Relaxed surfaces of CdSiAsP (I212121)

Miller indices refer to the conventional cell with roughly a = 5.8 Å, b = 5.9 Å, c = 10.8 Å. A slab's termination, or an adsorbate's site, needn't be the most stable one. Unless it was free, the lattice is the bulk crystal's, which may come from another functional.

A (110) slab (6 As, 6 Cd, 6 P and 6 Si atoms), relaxed in r2SCAN with the first 8 atoms held:
24
Lattice="6.7439 0 0 -1.7454 6.5141 0 0 0 24.9989" pbc="T T F"
As 3.877 0.658 11.295
Cd 4.094 3.275 11.453
Si -0.121 6.509 11.453
As -0.179 4.162 11.61
P 0.705 0.919 13.307
Si 0.807 3.175 13.505
Cd 3.336 6.409 13.505
P 2.959 3.857 13.704
As -0.263 3.891 6.803
As 4.335 0.9 7.345
Cd 0.188 6.29 7.741
Si 4.634 3.182 7.856
P 3.178 4.198 9.192
Cd 0.734 3.224 9.254
Si 3.337 6.47 9.372
P 0.477 0.667 9.638
As -0.394 3.869 15.39
Si 4.098 3.207 15.57
Cd -0.286 6.482 15.625
As 3.966 0.847 15.759
Si 3.737 6.299 17.157
Cd 1.08 2.869 17.329
P 3.395 4.097 17.506
P 0.551 0.483 18.055

A (102) slab (12 As, 12 Cd, 12 P and 12 Si atoms), relaxed in r2SCAN:
48
Lattice="5.8451 0 0 0 15.7327 0 0 0 24.4867" pbc="T T F"
As 0.021 3.189 6.799
P 0.4 14.549 7.143
P 5.512 6.759 7.194
As 0.123 10.428 7.367
Cd 4.873 0.879 7.637
Si 4.713 4.788 7.849
Cd 4.635 12.72 7.785
Si 4.671 8.633 7.995
Cd 1.419 6.537 9.133
Si 1.324 14.47 9.133
Cd 1.258 2.717 9.179
As 2.791 8.754 9.248
As 2.832 0.586 9.346
Si 1.388 10.67 9.349
P 2.584 12.563 9.291
P 3.099 4.617 9.371
As 5.79 14.557 11.085
P 5.47 2.56 11.227
Cd 4.292 12.389 11.235
Si 4.266 0.621 11.251
Si 4.283 4.493 11.301
As 5.769 6.326 11.331
P 0.199 10.467 11.277
Cd 4.336 8.536 11.432
Cd 1.413 2.381 13.055
P 3.122 0.45 13.209
As 2.846 4.591 13.156
Si 1.361 6.424 13.186
Si 1.343 10.296 13.236
P 2.547 8.357 13.26
Cd 1.369 14.261 13.251
As 2.868 12.092 13.401
Si 4.311 0.247 15.138
P 0.176 6.3 15.115
As 5.754 10.331 15.141
As 5.713 2.163 15.239
P 5.507 14.087 15.196
Cd 4.18 8.2 15.307
Cd 4.342 4.38 15.354
Si 4.246 12.18 15.353
Si 1.749 2.284 16.492
Si 1.791 6.129 16.638
Cd 1.712 13.929 16.701
Cd 1.95 10.038 16.849
As 3.046 0.489 17.119
P 2.589 4.158 17.293
P 3.322 12.101 17.344
As 2.943 7.728 17.688

A (012) slab (12 As, 12 Cd, 12 P and 12 Si atoms), relaxed in r2SCAN:
48
Lattice="5.7666 0 0 0 15.8481 0 0 0 24.6282" pbc="T T F"
P 4.295 13.466 6.955
As 4.789 1.829 7.083
As 4.046 9.767 7.087
P 4.387 6.157 7.549
Cd 3.259 3.813 7.738
Cd 3.219 15.688 7.72
Si 3.272 11.834 7.85
Si 3.123 7.874 8.071
Si 5.621 1.964 9.241
Cd 5.65 13.974 9.15
As 1.163 3.959 9.309
P 1.309 7.796 9.272
Cd 5.638 9.904 9.274
Si 5.719 5.958 9.351
As 1.558 11.911 9.415
P 1.348 0.237 9.477
P 4.261 1.955 11.099
Si 2.784 0.239 11.252
As 4.013 14.059 11.276
Cd 2.76 4.061 11.408
As 4.475 6.085 11.35
Cd 2.846 8.152 11.385
P 4.236 10.321 11.441
Si 2.773 12.054 11.43
Cd 5.643 2.406 13.22
Si 5.656 10.261 13.199
P 1.352 11.994 13.187
Cd 5.729 14.164 13.243
As 1.591 0.383 13.278
Si 5.667 6.228 13.377
As 1.13 8.257 13.352
P 1.378 4.512 13.529
P 4.232 6.231 15.152
As 4.442 10.405 15.213
Si 2.836 0.51 15.278
As 4.046 2.508 15.32
Si 2.738 4.503 15.387
Cd 2.755 12.411 15.354
P 4.192 14.52 15.356
Cd 2.767 8.341 15.478
Si 0.24 14.441 16.557
Si 0.388 10.482 16.778
Cd 0.375 2.654 16.891
Cd 0.335 6.628 16.908
P 1.504 0.311 17.079
As 1.905 4.638 17.545
As 1.162 12.548 17.542
P 1.412 8.85 17.673

A (013) slab (16 As, 16 Cd, 16 P and 16 Si atoms), relaxed in r2SCAN:
64
Lattice="5.7666 0 0 0 20.5423 0 0 0 26.5589" pbc="T T F"
As 3.469 19.808 7.58
P 1.621 5.313 7.892
P 4.276 15.954 8.114
As 4.674 11.451 8.325
Si 0.688 7.308 8.367
Cd 0.557 3.128 8.528
Si 2.972 17.709 8.484
Cd 3.217 13.598 8.621
As 1.849 0.75 8.783
P 4.348 7.276 9.062
Cd 2.981 9.57 9.075
Cd 5.53 19.8 9.299
Si 3.042 5.476 9.607
P 1.166 17.702 9.673
Si 5.612 15.905 9.939
As 4.191 3.442 10.095
As 1.073 13.916 10.135
Si 5.549 11.926 10.436
Si 2.892 1.533 10.772
P 1.323 10.296 10.959
Cd 0.051 8.069 11.13
P 4.294 20.465 11.419
As 1.745 6.008 11.538
Cd 2.805 18.357 11.63
As 4.42 16.321 11.926
Cd 0.002 4.102 12.109
Cd 2.645 14.359 12.226
P 4.214 12.274 12.271
P 1.45 1.986 12.47
Si 2.759 10.605 12.679
As 4.022 8.597 13.001
Si 0.017 0.316 13.059
Si 2.901 6.584 13.5
As 1.138 18.845 13.558
Si 5.642 16.837 13.879
P 4.333 4.913 14.089
Cd 5.529 13.082 14.333
P 1.331 15.168 14.288
Cd 2.886 2.798 14.45
As 1.537 11.121 14.633
Cd 5.688 9.085 14.929
As 4.628 0.892 15.021
P 1.41 6.977 15.14
Cd 2.934 19.373 15.429
P 4.206 17.146 15.6
Si 0.008 5.367 15.787
Si 2.665 15.516 16.123
As 3.956 13.526 16.424
As 1.308 3.458 16.464
Si 2.728 11.537 16.62
P 4.049 9.74 16.886
Si 0.159 1.423 16.952
Cd 2.647 7.642 17.26
Cd 0.098 17.872 17.484
P 1.465 20.166 17.497
As 4.732 6.15 17.776
Cd 0.333 13.844 17.938
Cd 3.44 3.771 18.031
Si 0.089 9.733 18.075
As 1.79 15.991 18.234
Si 3.572 20.134 18.192
P 1.392 11.488 18.445
P 4.504 1.587 18.667
As 0.586 7.634 18.979

A (011) slab (12 As, 12 Cd, 12 P and 12 Si atoms), relaxed in r2SCAN with the first 22 atoms held:
48
Lattice="5.7666 0 0 0 12.1929 0 0 0 30.3705" pbc="T T F"
Cd 2.883 3.203 12.32
Cd 0 9.299 12.32
As 4.546 5.15 12.921
As 1.663 11.246 12.921
Cd 0 1 13.523
Cd 2.883 7.097 13.523
P 1.442 2.938 14.452
P 4.325 9.034 14.452
Si 0 4.637 14.866
Si 2.883 10.733 14.866
As 4.103 0.454 15.486
As 1.22 6.551 15.486
Si 2.883 2.368 16.106
Si 0 8.465 16.106
P 4.325 4.068 16.52
P 1.442 10.164 16.52
Cd 2.883 6.005 17.449
Cd 0 12.101 17.449
As 1.663 1.855 18.051
As 4.546 7.952 18.051
Cd 0 3.802 18.652
Cd 2.883 9.899 18.652
As 2.078 8.48 7.536
Cd 0.111 7.014 8.003
Cd 0.504 10.249 8.714
Cd 3.28 2.372 8.777
P 1.491 0.381 9.244
P 4.153 6.015 9.413
Si 2.884 7.912 9.695
Si 5.621 1.906 9.789
As 1.257 3.762 10.205
As 4.127 9.895 10.283
Si 0.025 5.672 10.969
Si 2.863 11.809 10.969
P 1.452 7.389 11.399
P 4.326 1.234 11.514
P 4.378 11.896 19.448
P 1.392 5.739 19.562
Si 2.943 1.349 19.991
Si 5.763 7.481 20.02
Si 3.197 5.25 20.703
As 1.092 9.416 20.673
As 4.216 3.205 20.854
Si 5.618 11.382 21.244
P 4.445 6.792 21.711
P 1.823 0.512 21.834
Cd 3.284 9.043 22.064
As 3.732 11.516 22.865
